Relaxed structures from a DFT study of Au on Si's site in SiO2 (P3221)

They can include metastable forms and reference structures, such as a clean host or a free molecule. Learned potentials proposed many of the starting structures, and made any amorphous part.

A periodic cell (AuO96Si47, charge -3), relaxed in HSE06:
144
Lattice="-12.2981 4.2602 0 -2.4596 -12.7805 0 7.3788 4.2602 10.8321" pbc="T T T"
Si -3.616 -6.274 0
Si -5.959 -1.989 0.045
Si -8.528 2.214 0.048
O -4.704 -10.168 0.594
O -12.042 -6.088 0.635
O -9.546 -1.709 0.625
O -7.056 2.507 0.649
O -7.111 -6.068 0.654
O -2.17 -6.083 0.655
O -4.507 -1.831 0.66
O -11.627 3.158 0.879
O -2.218 -11 1.104
O -9.568 -6.793 1.103
O -4.62 1.737 1.098
O -4.648 -6.747 1.157
O -11.981 -2.498 1.163
O -7.06 -2.392 1.169
O -9.456 1.708 1.248
O -2.053 -2.77 1.636
Si -3.699 -10.81 1.687
Si -6.101 -6.556 1.818
Si -11.008 -6.538 1.779
Si -1.141 -6.522 1.805
Si -8.529 -2.189 1.776
Si -6.047 1.977 1.784
Si -3.506 -2.356 1.881
Si -10.927 2.156 1.851
O -1.621 -7.924 2.447
O -9.033 -3.59 2.401
O 0.719 -3.508 2.362
O -6.575 0.605 2.442
O -1.744 0.643 2.408
O -11.465 -7.903 2.485
O -6.585 -7.948 2.469
O -4.401 -3.609 2.484
O -3.554 -9.674 2.866
O -10.894 -5.373 2.89
O -6.108 -5.474 3.01
O -1.074 -5.409 2.957
O -8.488 -1.094 2.964
O -3.668 -1.139 3.01
O -5.97 3.073 2.969
O 1.641 -1.3 3.262
Si -2.611 -8.572 3.542
Si -0.172 -4.185 3.5
Si -2.639 -0.044 3.542
Si -7.519 -8.564 3.635
Si -9.95 -4.247 3.553
Si -7.506 0.006 3.613
Si -5.196 -4.3 3.652
Si -9.836 4.242 3.717
O -3.527 -7.408 4.178
O -10.882 -3.134 4.236
O -3.503 1.14 4.233
O -8.469 -7.43 4.265
O 1.52 1.126 4.341
O -8.374 1.171 4.301
O -6.15 -3.242 4.406
O -1.075 -3.188 4.375
O 0.859 -4.851 4.586
O -1.715 -9.197 4.734
O -8.994 -4.905 4.665
O -6.582 -0.674 4.745
O -1.649 -0.63 4.692
O -4.22 -4.95 4.77
O -4.155 3.591 4.815
O -8.805 3.739 4.856
Si 1.303 -6.199 5.319
Si -8.555 -6.273 5.397
Si -3.67 -6.333 5.372
Si -1.148 -1.975 5.407
Si -3.601 2.201 5.422
Si -6.132 -2.038 5.471
Si -8.436 2.294 5.458
Si 1.335 2.272 5.455
O -9.567 -1.681 6.02
O -7.11 -6.066 6.062
O -2.251 -6.043 6.069
O -4.67 -1.819 6.109
O 0.292 -1.705 6.085
O -6.992 2.461 6.128
O -2.17 2.498 6.103
O 2.715 2.635 6.181
O 0.241 -6.659 6.442
O -4.68 -6.935 6.468
O -4.584 1.578 6.534
O -7.166 6.1 6.509
O -2.164 -2.399 6.589
O 2.774 -2.427 6.56
O 0.29 1.73 6.558
O -7.148 -2.429 6.651
Si -6.093 -6.619 7.195
Si -1.168 -6.47 7.182
Si -8.64 -2.238 7.228
Si 1.32 -2.206 7.215
Si -1.136 2.009 7.238
Si -3.614 -2.236 7.252
Si -5.997 1.868 7.254
Si 3.767 2.101 7.318
O 3.09 -7.874 7.78
O -6.636 0.491 7.805
O -4.153 4.802 7.846
O -1.63 -7.846 7.878
O -4.027 -3.624 7.935
O 0.825 -3.597 7.865
O -1.654 0.638 7.901
O 3.187 0.692 7.858
O -5.852 -5.423 8.237
O -1.09 -5.312 8.302
O 3.713 -5.39 8.405
O -3.558 -1.089 8.39
O 1.385 -1.103 8.385
O -0.989 3.126 8.386
O -5.809 2.864 8.457
O 3.832 3.182 8.489
Si -5.017 -4.313 9.019
Si -0.161 -4.199 8.997
Si -7.562 -0.049 9.011
Si -2.614 0.035 9.047
Si 2.33 0.032 9.043
Si -5.191 4.288 9.031
Si -0.056 4.262 9.049
Si 2.24 -8.354 9.125
O -6.485 5.181 9.2
O 1.158 -7.114 9.403
O -5.972 -3.168 9.616
O -1.112 -3.029 9.573
O 3.851 -3.141 9.677
O 1.373 1.118 9.738
O -3.533 1.176 9.684
O -1.024 5.348 9.726
O -6.592 -0.688 10.125
O -4.098 -4.942 10.18
O 3.247 -0.655 10.168
O -1.692 -0.589 10.219
O 0.918 3.642 10.168
O -4.193 3.67 10.198
O 0.669 -4.767 10.251
O 5.495 4.269 10.433
Au -5.467 6.433 10.425
Si 1.247 -6.216 10.737
Si -6.11 -2.078 10.788
Si -1.176 -1.994 10.806
Si -3.64 2.325 10.822

A periodic cell (AuO96Si47, charge -2, net moment 1 μB), relaxed in HSE06:
144
Lattice="-12.2981 4.2602 0 -2.4596 -12.7805 0 7.3788 4.2602 10.8321" pbc="T T T"
Si -5.98 -10.548 0.039
Si -1.132 -1.978 0.003
Si -8.426 -6.333 0.102
O -11.291 -6.361 0.325
O -2.171 -5.993 0.486
O -6.906 -6.053 0.58
O -7.099 2.565 0.618
O -4.544 -10.408 0.692
O -9.569 -1.751 0.68
O -4.649 -1.748 0.663
O -11.992 2.498 0.67
O -12.047 -2.505 1.1
O -7.101 -2.51 1.13
O -2.175 -2.439 1.148
O -9.519 1.753 1.143
O -4.632 1.777 1.125
O -4.521 -6.772 1.155
O -9.151 -6.824 1.464
O -1.999 -11.116 1.579
Si -1.226 -6.5 1.696
Si -10.754 -6.653 1.769
Si -5.975 -6.543 1.801
Si -8.538 -2.26 1.808
Si -3.624 -2.241 1.812
Si -10.961 2.017 1.803
Si -6.081 2.046 1.757
Si -3.485 -10.826 1.886
O -1.739 -7.829 2.422
O -4.11 -3.638 2.447
O -11.465 0.618 2.432
O -6.622 0.671 2.406
O -11.363 -7.961 2.499
O -6.502 -7.902 2.487
O -9.047 -3.637 2.453
O -1.767 0.64 2.541
O -1.139 -5.325 2.81
O -10.9 -5.454 2.875
O -5.965 3.142 2.935
O -3.666 -9.608 3
O -5.943 -5.412 2.956
O -3.587 -1.163 3.005
O 1.432 -1.153 2.979
O -8.419 -1.145 2.964
Si -0.166 -4.267 3.528
Si -7.473 -8.533 3.611
Si -2.639 -8.526 3.566
Si -10.007 -4.318 3.559
Si -5.031 -4.262 3.615
Si -7.487 0.008 3.591
Si -9.934 4.267 3.595
Si -2.659 -0.015 3.667
O -10.98 -3.205 4.201
O -1.054 -3.105 4.195
O -8.408 -7.413 4.285
O -3.502 -7.362 4.284
O -5.977 -3.132 4.262
O -8.443 1.1 4.281
O 1.445 1.104 4.316
O -3.634 1.057 4.371
O -1.649 -9.149 4.692
O 0.705 -4.97 4.687
O -9.068 -4.918 4.729
O -6.491 -0.608 4.698
O -4.101 -4.873 4.78
O -1.727 -0.657 4.823
O -9.029 3.615 4.775
O -4.127 3.586 4.787
Si 1.26 -6.329 5.342
Si -8.52 -6.269 5.407
Si -3.603 -6.257 5.44
Si -6.048 -1.99 5.407
Si -1.163 -2.041 5.404
Si -8.54 2.239 5.42
Si 1.32 2.28 5.393
Si -3.651 2.215 5.483
O -9.578 -1.81 5.945
O -7.08 -5.99 6.061
O -2.17 -5.997 6.127
O -4.612 -1.802 6.101
O 0.278 -1.778 6.07
O -2.197 2.428 6.139
O -7.095 2.471 6.082
O 2.759 2.55 6.076
O 0.284 -6.801 6.534
O -2.155 -2.624 6.522
O -7.133 -2.409 6.508
O -4.639 -6.783 6.552
O 2.725 -2.508 6.556
O 0.303 1.821 6.563
O -7.08 6.025 6.559
O -4.655 1.77 6.663
Si -6.078 -6.509 7.224
Si -1.133 -6.523 7.242
Si -3.581 -2.346 7.23
Si -8.578 -2.184 7.167
Si 1.297 -2.226 7.238
Si 3.774 2.037 7.216
Si -6.125 1.991 7.278
Si -1.132 1.996 7.267
O 3.239 -7.825 7.841
O -4.174 4.878 7.826
O -1.654 -7.903 7.883
O -4.057 -3.732 7.863
O 0.78 -3.581 7.925
O -6.658 0.638 7.945
O 3.263 0.666 7.888
O -1.542 0.613 7.975
O 3.644 -5.233 8.215
O -3.388 -1.181 8.326
O 1.371 -1.054 8.343
O -5.984 -5.436 8.389
O -0.978 -5.437 8.418
O -1.076 3.149 8.4
O -6.065 3.156 8.391
O 3.878 3.158 8.364
Si 2.358 -8.484 9.012
Si -5.156 -4.163 9.015
Si 4.498 -4.112 9.013
Si 2.288 0.075 9.03
Si -5.07 4.255 9.011
Si -0.155 4.301 9.043
Si -0.078 -4.285 9.093
Si -2.499 -0.088 9.081
O -6.142 -3.003 9.345
O 3.574 -2.805 9.381
O 1.345 1.25 9.606
O -1.079 5.466 9.643
O 1.395 -7.395 9.689
O -3.458 1.047 9.713
O -5.968 5.383 9.717
O -1.056 -3.221 9.797
O -4.094 3.574 10.1
O 5.754 3.636 10.138
O 0.918 -4.893 10.202
O -4.246 -4.843 10.202
O -1.571 -0.707 10.247
O 0.752 3.7 10.238
O 3.142 -0.481 10.281
O 4.999 -4.54 10.432
Si 3.712 -1.932 10.739
Au -5.695 -1.363 10.771
Si -3.61 2.215 10.809
Si 1.283 2.301 10.828
Si -1.188 6.594 10.803

A periodic cell (AuO96Si47, net moment 1 μB), relaxed in HSE06:
144
Lattice="-12.2981 4.2602 0 -2.4596 -12.7805 0 7.3788 4.2602 10.8321" pbc="T T T"
Si -6.055 -10.517 0.037
Si -6.09 -2.019 0.006
Si -1.103 -1.936 0.027
Si -8.558 -6.356 0.074
Au -13.461 -6.315 0.127
O -2.197 -6.111 0.519
O -9.592 -1.804 0.635
O -7.035 2.561 0.616
O -4.623 -10.248 0.725
O -7.094 -6.066 0.677
O -4.635 -1.791 0.656
O -11.975 2.626 0.71
O -12.087 -7.33 0.999
O -4.628 -6.793 1.131
O -12.066 -2.593 1.072
O -9.499 1.865 1.075
O -7.118 -2.489 1.155
O -2.137 -2.426 1.156
O -4.617 1.709 1.153
O -9.472 -6.918 1.271
Si -1.208 -6.522 1.722
O -2.098 -10.556 1.757
Si -6.057 -6.54 1.822
Si -8.578 -2.272 1.797
Si -3.594 -2.24 1.801
Si -6.07 2.005 1.788
Si -10.907 2.103 1.804
Si -3.726 -10.578 2.005
Si -10.912 -6.877 1.993
O -9.102 -3.647 2.444
O -4.075 -3.63 2.449
O -6.67 0.643 2.396
O -11.401 0.696 2.415
O -6.54 -7.91 2.513
O -1.766 -7.811 2.507
O -1.692 0.752 2.536
O -11.039 -5.418 2.7
O -1.067 -5.294 2.756
O -8.504 -1.136 2.94
O -5.945 -5.397 2.957
O -3.509 -1.116 2.956
O 1.549 -1.064 2.972
O -5.934 3.084 2.973
O -3.8 -9.45 3.146
O -8.539 4.759 3.123
Si -10.118 -4.344 3.485
Si -0.097 -4.241 3.488
Si -5.042 -4.226 3.591
Si -7.569 0.01 3.574
Si -2.589 0.004 3.65
Si -7.472 -8.568 3.653
Si -2.672 -8.418 3.694
Si -9.866 4.21 3.859
O -11.104 -3.252 4.148
O -6.006 -3.077 4.175
O -1.01 -3.104 4.164
O -8.401 -7.447 4.32
O -8.503 1.135 4.253
O 1.464 1.15 4.318
O -3.523 -7.249 4.373
O -3.566 1.055 4.368
O 0.768 -4.972 4.633
O -9.223 -5.009 4.652
O -6.599 -0.591 4.715
O -1.565 -0.618 4.727
O -1.723 -9.146 4.772
O -4.13 -4.768 4.804
O -4.104 3.571 4.819
O -9.272 3.486 5.161
Si 1.232 -6.366 5.285
Si -6.069 -1.972 5.349
Si -1.058 -2.013 5.345
Si -8.591 -6.282 5.404
Si 1.31 2.289 5.445
Si -3.63 -6.123 5.506
Si -8.584 2.095 5.549
Si -3.621 2.199 5.501
O -9.564 -1.962 5.835
O 0.385 -1.838 6.028
O -4.607 -1.736 5.988
O -7.17 -5.916 6.079
O -7.11 2.343 6.131
O -2.167 2.414 6.147
O 2.741 2.593 6.117
O -2.186 -5.907 6.176
O 0.265 -6.759 6.515
O -7.082 -2.472 6.498
O -2.103 -2.492 6.463
O -4.683 -6.616 6.619
O 0.317 1.754 6.597
O -7.118 6.009 6.579
O 2.761 -2.79 6.686
O -4.627 1.732 6.669
Si -8.571 -2.252 7.069
Si -3.556 -2.265 7.091
Si -1.152 -6.534 7.241
Si -6.151 -6.395 7.235
Si 1.316 -2.343 7.249
Si -1.123 1.948 7.28
Si -6.082 1.965 7.312
Si 3.751 2.047 7.252
O -4.006 -3.722 7.628
O -1.68 -7.948 7.808
O -9.007 -3.592 7.849
O 0.686 -3.663 7.906
O 3.216 0.686 7.912
O -4.158 4.994 7.892
O -1.564 0.554 7.956
O 3.664 -5.253 8.062
O -6.548 0.615 8.053
O -3.466 -1.201 8.298
O 1.411 -1.16 8.343
O -6.058 -5.236 8.368
O -1.066 3.08 8.424
O -6.032 3.196 8.354
O 3.889 3.166 8.406
O -1.032 -5.523 8.489
Si -4.914 -4.211 8.859
Si 2.377 -8.472 9.021
Si 4.544 -4.246 8.957
Si -2.577 -0.083 9.036
Si 2.279 0.009 9.029
Si -0.111 4.23 9.014
Si -5.065 4.29 9.026
Si -0.169 -4.31 9.096
O -5.593 -2.77 9.281
O 3.637 -3.019 9.503
O -3.543 1.056 9.641
O 1.457 -7.331 9.681
O -1.135 -3.195 9.729
O 1.308 1.117 9.68
O -5.942 5.427 9.745
O -1.024 5.376 9.663
O -4.015 -4.9 9.981
O -4.126 3.576 10.124
O 3.19 -0.579 10.223
O 0.84 3.635 10.17
O 5.79 3.696 10.17
O 5.033 -4.97 10.285
O 0.804 -4.864 10.257
O -1.773 -0.738 10.274
Si 3.693 -2.011 10.762
Si -3.644 2.191 10.785
Si -1.087 6.553 10.755

A periodic cell (AuO96Si47, charge +1, net moment 2 μB), relaxed in HSE06:
144
Lattice="-12.2981 4.2602 0 -2.4596 -12.7805 0 7.3788 4.2602 10.8321" pbc="T T T"
Si -6.063 -10.515 0.021
Au -13.502 -6.329 0.029
Si -6.099 -2.01 0.009
Si -1.115 -1.952 0
Si -8.498 -6.327 0.059
O -2.18 -6.143 0.495
O -9.575 -1.802 0.64
O -7.068 2.559 0.609
O -4.619 -10.257 0.712
O -11.908 -7.005 0.731
O -7.035 -6.053 0.661
O -4.642 -1.772 0.652
O -11.979 2.599 0.677
O -12.051 -2.571 1.095
O -2.149 -2.425 1.136
O -4.63 1.744 1.143
O -9.517 1.83 1.112
O -4.599 -6.8 1.168
O -7.11 -2.513 1.161
O -9.396 -6.875 1.292
O -2.088 -10.574 1.698
Si -1.205 -6.526 1.724
Si -6.039 -6.536 1.841
Si -8.565 -2.275 1.804
Si -3.603 -2.234 1.792
Si -10.952 2.049 1.797
Si -6.088 2.015 1.777
Si -3.732 -10.601 1.994
Si -10.834 -6.805 1.975
O -4.081 -3.623 2.446
O -11.46 0.646 2.393
O -6.663 0.649 2.397
O -6.549 -7.901 2.525
O -1.747 -7.853 2.464
O -9.108 -3.645 2.457
O -1.671 0.728 2.521
O -11.014 -5.432 2.776
O -1.127 -5.317 2.783
O -8.483 -1.144 2.95
O -3.513 -1.111 2.95
O -8.713 4.694 2.857
O -5.942 -5.394 2.972
O 1.452 -1.113 2.977
O -5.972 3.107 2.953
O -3.761 -9.476 3.131
Si -10.103 -4.313 3.529
Si -0.151 -4.253 3.496
Si -7.512 -8.552 3.645
Si -5.034 -4.222 3.598
Si -7.551 0.006 3.578
Si -2.596 0.009 3.641
Si -2.645 -8.426 3.676
Si -9.932 4.18 3.8
O -11.136 -3.246 4.147
O -5.996 -3.077 4.194
O -1.038 -3.091 4.161
O -8.476 -7.427 4.272
O -3.496 -7.246 4.328
O -8.499 1.119 4.261
O -3.562 1.095 4.324
O 1.45 1.143 4.288
O 0.72 -4.968 4.646
O -9.212 -4.97 4.7
O -6.571 -0.583 4.72
O -1.591 -0.603 4.738
O -1.699 -9.148 4.757
O -4.118 -4.772 4.807
O -4.172 3.584 4.835
O -9.194 3.521 5.058
Si 1.202 -6.359 5.285
Si -1.068 -1.998 5.343
Si -8.6 -6.285 5.399
Si -6.06 -1.968 5.36
Si 1.304 2.275 5.433
Si -3.614 -6.139 5.483
Si -8.568 2.118 5.523
Si -3.64 2.211 5.485
O -9.575 -1.968 5.788
O -7.153 -5.973 6.037
O -4.608 -1.755 6.031
O 0.388 -1.808 6
O -7.101 2.337 6.133
O -2.188 2.443 6.131
O 2.74 2.552 6.102
O -2.178 -5.924 6.166
O 0.272 -6.762 6.537
O -2.086 -2.478 6.486
O -7.096 -2.45 6.502
O -4.667 -6.667 6.582
O 0.292 1.752 6.571
O -7.113 5.998 6.581
O 2.765 -2.71 6.68
O -4.627 1.691 6.654
Si -8.602 -2.263 7.027
Si -3.538 -2.271 7.12
Si -6.136 -6.452 7.192
Si 1.302 -2.31 7.236
Si 3.749 2.026 7.247
Si -1.154 -6.533 7.25
Si -6.07 1.953 7.304
Si -1.145 1.963 7.261
O -3.959 -3.742 7.666
O -1.68 -7.94 7.832
O -9.027 -3.581 7.838
O 0.688 -3.644 7.878
O -1.598 0.571 7.936
O 3.222 0.662 7.909
O -4.152 4.953 7.873
O 3.584 -5.233 8.001
O -6.561 0.599 8.066
O -6.044 -5.279 8.315
O -3.465 -1.219 8.341
O 1.38 -1.146 8.349
O -1.078 3.09 8.41
O -6.016 3.159 8.366
O 3.877 3.156 8.392
O -1.04 -5.5 8.482
Si -4.923 -4.26 8.834
Si 4.468 -4.23 8.866
Si 2.363 -8.483 9.007
Si -2.571 -0.076 9.044
Si 2.271 0.011 9.032
Si -0.134 4.238 9.02
Si -5.056 4.273 9.022
Si -0.156 -4.298 9.075
O -5.664 -2.801 9.178
O 3.616 -3.055 9.54
O -1.059 5.397 9.646
O 1.448 -7.348 9.683
O -1.111 -3.185 9.736
O -3.55 1.043 9.669
O 1.317 1.135 9.674
O -5.951 5.409 9.721
O -4.124 -4.894 10.062
O -4.114 3.579 10.129
O 5.799 3.687 10.139
O 4.906 -5.144 10.177
O 0.835 -4.859 10.22
O 3.181 -0.597 10.221
O 0.793 3.642 10.194
O -1.731 -0.716 10.269
Si 3.691 -2.011 10.782
Si -3.63 2.199 10.798
Si -1.128 6.536 10.776

A periodic cell (AuO96Si47, charge +1, net moment 2 μB), relaxed in HSE06:
144
Lattice="-12.2981 4.2602 0 -2.4596 -12.7805 0 7.3788 4.2602 10.8321" pbc="T T T"
Si -6.057 -10.515 0.031
Au -13.496 -6.328 0.035
Si -6.093 -2.009 0.02
Si -1.11 -1.952 0.009
Si -8.493 -6.327 0.07
O -2.174 -6.142 0.504
O -9.569 -1.801 0.65
O -7.063 2.56 0.62
O -4.615 -10.257 0.724
O -11.899 -6.997 0.736
O -7.029 -6.053 0.671
O -4.636 -1.771 0.662
O -11.973 2.6 0.687
O -12.045 -2.57 1.105
O -2.144 -2.425 1.145
O -9.512 1.831 1.122
O -4.593 -6.8 1.179
O -7.104 -2.512 1.172
O -4.626 1.744 1.153
O -9.389 -6.875 1.303
O -2.081 -10.573 1.705
Si -1.2 -6.526 1.734
Si -8.559 -2.274 1.814
Si -3.597 -2.233 1.802
Si -10.947 2.049 1.807
Si -6.083 2.016 1.788
Si -6.033 -6.536 1.851
Si -3.725 -10.601 2.004
Si -10.828 -6.804 1.984
O -11.455 0.646 2.402
O -6.659 0.65 2.407
O -6.544 -7.9 2.536
O -1.74 -7.853 2.473
O -9.102 -3.644 2.467
O -4.075 -3.622 2.456
O -1.664 0.728 2.531
O -11.008 -5.432 2.786
O -1.122 -5.316 2.793
O -8.711 4.695 2.863
O -5.936 -5.393 2.982
O -8.477 -1.144 2.96
O -3.507 -1.11 2.959
O 1.457 -1.114 2.987
O -5.967 3.108 2.963
O -3.754 -9.477 3.142
Si -10.097 -4.313 3.539
Si -0.145 -4.253 3.506
Si -5.029 -4.221 3.608
Si -7.546 0.006 3.589
Si -7.507 -8.551 3.656
Si -2.638 -8.425 3.686
Si -2.59 0.01 3.651
Si -9.927 4.181 3.809
O -11.131 -3.245 4.157
O -5.991 -3.077 4.204
O -1.033 -3.09 4.171
O -8.471 -7.427 4.282
O -3.489 -7.245 4.337
O -8.494 1.119 4.272
O -3.555 1.096 4.333
O 1.455 1.144 4.298
O -9.207 -4.969 4.711
O 0.726 -4.967 4.656
O -6.564 -0.582 4.73
O -1.585 -0.602 4.748
O -1.693 -9.147 4.768
O -4.112 -4.772 4.817
O -4.167 3.585 4.846
O -9.187 3.522 5.066
Si 1.207 -6.359 5.294
Si -8.594 -6.284 5.409
Si -6.054 -1.967 5.371
Si -1.062 -1.997 5.353
Si 1.309 2.275 5.443
Si -3.608 -6.139 5.492
Si -8.562 2.12 5.533
Si -3.634 2.211 5.495
O -9.569 -1.969 5.796
O -7.147 -5.973 6.047
O -4.602 -1.755 6.042
O 0.394 -1.807 6.01
O -7.095 2.338 6.143
O -2.183 2.444 6.142
O 2.746 2.552 6.112
O -2.172 -5.923 6.175
O 0.278 -6.761 6.547
O -2.08 -2.478 6.496
O -7.09 -2.448 6.512
O -4.661 -6.667 6.591
O 0.297 1.753 6.581
O -7.107 5.999 6.591
O 2.771 -2.707 6.691
O -4.621 1.69 6.663
Si -8.597 -2.261 7.036
Si -3.532 -2.271 7.13
Si -6.13 -6.453 7.201
Si 1.308 -2.308 7.246
Si -1.148 -6.532 7.26
Si -6.064 1.953 7.314
Si -1.139 1.964 7.271
Si 3.755 2.027 7.257
O -3.952 -3.742 7.676
O -1.675 -7.939 7.842
O -9.022 -3.579 7.849
O 0.694 -3.643 7.889
O -1.592 0.572 7.947
O 3.228 0.663 7.92
O -4.146 4.953 7.882
O 3.587 -5.23 8.008
O -6.555 0.599 8.077
O -6.038 -5.28 8.324
O -3.459 -1.218 8.352
O 1.386 -1.144 8.36
O -1.072 3.091 8.42
O -6.009 3.159 8.376
O 3.883 3.157 8.401
O -1.034 -5.498 8.492
Si -4.917 -4.259 8.843
Si 4.472 -4.229 8.875
Si 2.369 -8.482 9.017
Si 2.276 0.012 9.042
Si -0.129 4.24 9.03
Si -5.05 4.273 9.032
Si -0.15 -4.297 9.085
Si -2.565 -0.075 9.054
O -5.659 -2.801 9.185
O 3.622 -3.055 9.55
O 1.454 -7.347 9.694
O -1.106 -3.185 9.746
O -3.544 1.043 9.68
O 1.323 1.137 9.684
O -5.945 5.409 9.73
O -1.054 5.399 9.656
O -4.12 -4.892 10.074
O -4.107 3.58 10.139
O 5.805 3.688 10.148
O 4.906 -5.149 10.183
O 0.841 -4.859 10.23
O 3.187 -0.596 10.231
O 0.798 3.643 10.205
O -1.726 -0.715 10.279
Si 3.697 -2.011 10.792
Si -3.624 2.2 10.808
Si -1.123 6.537 10.787

A periodic cell (AuO96Si47, net moment 1 μB), relaxed in HSE06:
144
Lattice="-12.2981 4.2602 0 -2.4596 -12.7805 0 7.3788 4.2602 10.8321" pbc="T T T"
Si -6.056 -10.516 0.035
Si -6.091 -2.019 0.004
Si -1.104 -1.935 0.024
Si -8.559 -6.356 0.072
Au -13.462 -6.315 0.124
O -2.197 -6.111 0.516
O -9.593 -1.804 0.633
O -7.036 2.561 0.614
O -4.625 -10.247 0.724
O -7.094 -6.066 0.675
O -4.636 -1.791 0.653
O -11.976 2.626 0.708
O -12.086 -7.329 0.995
O -4.629 -6.792 1.13
O -12.067 -2.592 1.07
O -9.5 1.866 1.073
O -7.119 -2.489 1.153
O -2.138 -2.425 1.154
O -4.619 1.709 1.151
O -9.472 -6.918 1.269
Si -1.209 -6.522 1.72
O -2.099 -10.556 1.754
Si -6.058 -6.54 1.82
Si -8.579 -2.272 1.795
Si -3.595 -2.24 1.799
Si -6.071 2.005 1.785
Si -10.908 2.104 1.802
Si -3.727 -10.578 2.003
Si -10.912 -6.876 1.99
O -9.103 -3.647 2.442
O -4.076 -3.63 2.446
O -6.671 0.644 2.394
O -11.403 0.697 2.413
O -6.541 -7.909 2.512
O -1.766 -7.811 2.505
O -1.693 0.752 2.534
O -11.04 -5.417 2.697
O -1.068 -5.294 2.754
O -8.506 -1.136 2.938
O -5.946 -5.397 2.955
O -3.511 -1.116 2.954
O 1.548 -1.063 2.97
O -5.935 3.084 2.97
O -3.801 -9.45 3.144
O -8.541 4.76 3.12
Si -10.12 -4.344 3.483
Si -0.099 -4.241 3.485
Si -5.043 -4.226 3.588
Si -7.57 0.01 3.572
Si -2.59 0.004 3.647
Si -7.474 -8.567 3.651
Si -2.673 -8.418 3.691
Si -9.867 4.21 3.856
O -11.106 -3.252 4.146
O -6.006 -3.076 4.172
O -1.011 -3.104 4.162
O -8.403 -7.447 4.318
O -8.504 1.135 4.251
O 1.463 1.151 4.316
O -3.524 -7.249 4.37
O -3.567 1.055 4.366
O 0.766 -4.972 4.631
O -9.224 -5.009 4.65
O -6.6 -0.59 4.713
O -1.567 -0.617 4.725
O -1.724 -9.146 4.77
O -4.131 -4.768 4.802
O -4.105 3.571 4.817
O -9.273 3.487 5.158
Si 1.231 -6.366 5.283
Si -6.07 -1.971 5.347
Si -1.059 -2.013 5.343
Si -8.593 -6.282 5.401
Si 1.308 2.289 5.443
Si -3.632 -6.123 5.504
Si -8.585 2.095 5.547
Si -3.623 2.199 5.499
O -9.565 -1.962 5.832
O 0.384 -1.837 6.025
O -4.608 -1.736 5.986
O -7.171 -5.916 6.076
O -7.111 2.343 6.13
O -2.168 2.414 6.145
O 2.74 2.593 6.115
O -2.188 -5.907 6.174
O 0.263 -6.759 6.512
O -7.083 -2.472 6.495
O -2.104 -2.492 6.46
O -4.684 -6.617 6.616
O 0.316 1.755 6.595
O -7.119 6.009 6.577
O 2.759 -2.789 6.684
O -4.628 1.732 6.667
Si -8.573 -2.252 7.066
Si -3.557 -2.265 7.089
Si -1.154 -6.533 7.239
Si -6.152 -6.395 7.232
Si 1.315 -2.343 7.247
Si -1.124 1.948 7.278
Si -6.084 1.965 7.31
Si 3.749 2.048 7.25
O -4.007 -3.722 7.626
O -1.682 -7.947 7.806
O -9.008 -3.591 7.847
O 0.684 -3.662 7.904
O 3.215 0.686 7.91
O -4.16 4.994 7.889
O -1.566 0.554 7.954
O 3.662 -5.252 8.058
O -6.549 0.615 8.052
O -3.468 -1.201 8.296
O 1.41 -1.16 8.341
O -6.059 -5.236 8.365
O -1.068 3.08 8.422
O -6.033 3.196 8.352
O 3.888 3.166 8.404
O -1.034 -5.522 8.487
Si -4.916 -4.211 8.857
Si 2.376 -8.472 9.018
Si 4.542 -4.247 8.954
Si -2.578 -0.083 9.035
Si 2.278 0.009 9.028
Si -0.112 4.23 9.012
Si -5.066 4.29 9.024
Si -0.17 -4.31 9.093
O -5.596 -2.77 9.278
O 3.635 -3.019 9.501
O -3.544 1.056 9.639
O 1.456 -7.331 9.678
O -1.136 -3.195 9.727
O 1.307 1.117 9.678
O -5.943 5.427 9.743
O -1.026 5.376 9.661
O -4.016 -4.901 9.978
O -4.127 3.576 10.122
O 3.189 -0.579 10.221
O 0.839 3.635 10.168
O 5.789 3.696 10.167
O 5.03 -4.971 10.282
O 0.803 -4.864 10.255
O -1.774 -0.738 10.272
Si 3.692 -2.011 10.76
Si -3.645 2.191 10.783
Si -1.088 6.553 10.753
